Relaxed surfaces of GeSe3La4 (Pm-3m)

Miller indices refer to the conventional cell with roughly a = 6.1 Å. A slab's termination, or an adsorbate's site, needn't be the most stable one. Unless it was free, the lattice is the bulk crystal's, which may come from another functional.

A (100) slab (3 Ge, 12 La and 9 Se atoms), relaxed in r2SCAN+rVV10 with the first 8 atoms held:
24
Lattice="6.1256 0 0 0 6.1256 0 0 0 30.954" pbc="T T F"
Ge 0 0 13.946
La 3.063 0 13.946
La 0 3.063 13.946
Se 3.063 3.063 13.946
La 0 0 17.008
Se 3.063 0 17.008
Se 0 3.063 17.008
La 3.063 3.063 17.008
Ge 0 0 7.835
Se 3.063 3.063 7.761
La 3.063 0 7.9
La 0 3.063 7.9
La 0 0 10.888
Se 3.063 0 10.878
Se 0 3.063 10.878
La 3.063 3.063 10.884
Se 3.063 3.063 20.011
Ge 0 0 20.08
La 3.063 0 20.093
La 0 3.063 20.093
La 3.063 3.063 22.936
La 0 0 22.983
Se 3.063 0 23.258
Se 0 3.063 23.258

A (310) slab (6 Ge, 24 La and 18 Se atoms), relaxed in r2SCAN+rVV10 with the first 16 atoms held:
48
Lattice="6.1256 0 0 0 19.3709 0 0 0 26.294" pbc="T T F"
Se 0 5.811 11.694
La 3.063 5.811 11.694
Ge 0 15.497 11.694
La 3.063 15.497 11.694
La 0 2.906 12.663
Se 3.063 2.906 12.663
La 0 12.591 12.663
Se 3.063 12.591 12.663
Se 0 0 13.631
La 3.063 0 13.631
Ge 0 9.685 13.631
La 3.063 9.685 13.631
La 0 6.78 14.6
Se 3.063 6.78 14.6
La 0 16.465 14.6
Se 3.063 16.465 14.6
Se 0 17.301 7.744
Ge 0 7.624 7.855
La 3.063 7.575 7.901
La 3.063 17.239 8.076
Se 3.063 14.424 8.706
Se 3.063 4.792 8.766
La 0 4.832 8.876
La 0 14.54 8.963
Se 0 11.633 9.709
Ge 0 1.95 9.761
La 3.063 1.979 9.866
La 3.063 11.671 9.91
La 0 8.735 10.655
Se 3.063 8.715 10.667
La 0 18.415 10.673
Se 3.063 18.42 10.736
La 3.063 3.869 15.627
La 3.063 13.537 15.57
Se 0 13.558 15.598
Ge 0 3.872 15.669
La 0 0.908 16.43
La 0 10.606 16.386
Se 3.063 0.961 16.572
Se 3.063 10.685 16.61
La 3.063 7.757 17.318
La 3.063 17.425 17.395
Ge 0 17.432 17.527
Se 0 7.847 17.586
La 0 5.035 18.298
La 0 14.697 18.313
Se 3.063 5.001 18.546
Se 3.063 14.573 18.468
